Relaxed structures from a DFT study of the reaction H* + H* → H2(g) (recombinative desorption) at neighbouring atoms of two dimers in one row (Si-H and Si-H) on H-covered Si(001)-2×1, with one Sb atom in the nearest like top site that isn't bonded to the site

They can include metastable forms and reference structures, such as a clean host or a free molecule. Learned potentials proposed many of the starting structures, and made any amorphous part.

A slab (H47SbSi111), relaxed in r2SCAN+rVV10 with the first 64 atoms held:
159
Lattice="15.3748 0 0 0 15.3748 0 0 0 25" pbc="T T F"
H 1.922 0.789 6
H 5.766 0.789 6
H 9.609 0.789 6
H 13.453 0.789 6
H 1.922 3.055 6
H 5.766 3.055 6
H 9.609 3.055 6
H 13.453 3.055 6
H 1.922 4.633 6
H 5.766 4.633 6
H 9.609 4.633 6
H 13.453 4.633 6
H 1.922 6.899 6
H 5.766 6.899 6
H 9.609 6.899 6
H 13.453 6.899 6
H 1.922 8.476 6
H 5.766 8.476 6
H 9.609 8.476 6
H 13.453 8.476 6
H 1.922 10.742 6
H 5.766 10.742 6
H 9.609 10.742 6
H 13.453 10.742 6
H 1.922 12.32 6
H 5.766 12.32 6
H 9.609 12.32 6
H 13.453 12.32 6
H 1.922 14.586 6
H 5.766 14.586 6
H 9.609 14.586 6
H 13.453 14.586 6
Si 1.922 1.922 6.968
Si 5.766 1.922 6.968
Si 9.609 1.922 6.968
Si 13.453 1.922 6.968
Si 1.922 5.766 6.968
Si 5.766 5.766 6.968
Si 9.609 5.766 6.968
Si 13.453 5.766 6.968
Si 1.922 9.609 6.968
Si 5.766 9.609 6.968
Si 9.609 9.609 6.968
Si 13.453 9.609 6.968
Si 1.922 13.453 6.968
Si 5.766 13.453 6.968
Si 9.609 13.453 6.968
Si 13.453 13.453 6.968
Si 0 1.922 8.327
Si 3.844 1.922 8.327
Si 7.687 1.922 8.327
Si 11.531 1.922 8.327
Si 0 5.766 8.327
Si 3.844 5.766 8.327
Si 7.687 5.766 8.327
Si 11.531 5.766 8.327
Si 0 9.609 8.327
Si 3.844 9.609 8.327
Si 7.687 9.609 8.327
Si 11.531 9.609 8.327
Si 0 13.453 8.327
Si 3.844 13.453 8.327
Si 7.687 13.453 8.327
Si 11.531 13.453 8.327
Si 3.877 0 9.684
Si 7.656 0.001 9.685
Si 11.564 0 9.684
Si 15.342 0 9.684
Si 3.876 3.844 9.685
Si 7.653 3.844 9.684
Si 11.564 3.844 9.684
Si 15.341 3.844 9.685
Si 3.877 7.687 9.684
Si 7.656 7.687 9.685
Si 11.564 7.687 9.684
Si 15.342 7.688 9.684
Si 3.875 11.531 9.682
Si 7.654 11.531 9.683
Si 11.565 11.531 9.682
Si 15.341 11.531 9.684
Si 1.922 0 10.958
Si 9.611 0.003 10.962
Si 1.921 3.844 10.959
Si 9.609 3.844 10.955
Si 1.922 7.687 10.958
Si 9.61 7.684 10.962
Si 1.921 11.531 10.958
Si 9.61 11.531 10.954
Si 5.766 0 11.126
Si 13.453 -0.001 11.124
Si 5.765 3.844 11.127
Si 13.451 3.844 11.128
Si 5.766 7.688 11.126
Si 13.453 7.689 11.124
Si 5.763 11.531 11.122
Si 13.452 11.531 11.126
Si 1.921 1.922 12.275
Si 9.611 1.93 12.277
Si 1.921 5.765 12.275
Si 9.611 5.758 12.277
Si 1.921 9.609 12.273
Si 9.609 9.611 12.271
Si 1.921 13.453 12.274
Si 9.61 13.451 12.271
Si 5.763 1.921 12.529
Si 13.451 1.919 12.527
Si 5.763 5.766 12.529
Si 13.451 5.768 12.527
Si 5.763 9.611 12.525
Si 13.452 9.609 12.527
Si 5.763 13.45 12.525
Si 13.452 13.453 12.527
Si 0.108 1.921 13.768
Si 3.733 1.922 13.77
Si 7.8 1.902 13.755
Si 11.419 1.917 13.769
Si 0.108 5.766 13.768
Si 3.733 5.765 13.77
Si 7.801 5.785 13.755
Si 11.419 5.771 13.769
Si 0.108 9.609 13.767
Si 3.733 9.61 13.767
Si 7.795 9.621 13.76
Si 11.42 9.61 13.766
Si 7.795 13.441 13.76
Si 0.108 13.453 13.767
Si 3.733 13.452 13.767
Si 11.42 13.452 13.766
Si 0.717 -0.001 14.987
Si 3.125 -0.001 14.988
Si 0.715 3.844 14.987
Si 3.124 3.844 14.99
Si 10.879 3.844 15.004
Si 0.717 7.688 14.987
Si 3.125 7.689 14.988
Si 8.395 7.704 14.975
Si 10.804 7.692 14.987
Si 0.717 11.531 14.987
Si 3.125 11.531 14.987
Si 8.405 11.531 14.986
Si 10.812 11.531 14.987
Si 8.395 15.358 14.975
Si 10.804 15.37 14.987
Sb 8.252 3.844 15.434
H 0.181 -0.001 16.381
H 3.66 -0.001 16.382
H 0.178 3.844 16.38
H 3.659 3.844 16.383
H 11.517 3.844 16.354
H 0.181 7.687 16.38
H 3.66 7.69 16.381
H 7.853 7.689 16.367
H 11.338 7.691 16.381
H 0.181 11.53 16.38
H 3.661 11.531 16.38
H 7.865 11.532 16.378
H 11.349 11.531 16.38
H 7.853 15.372 16.367
H 11.337 15.371 16.382
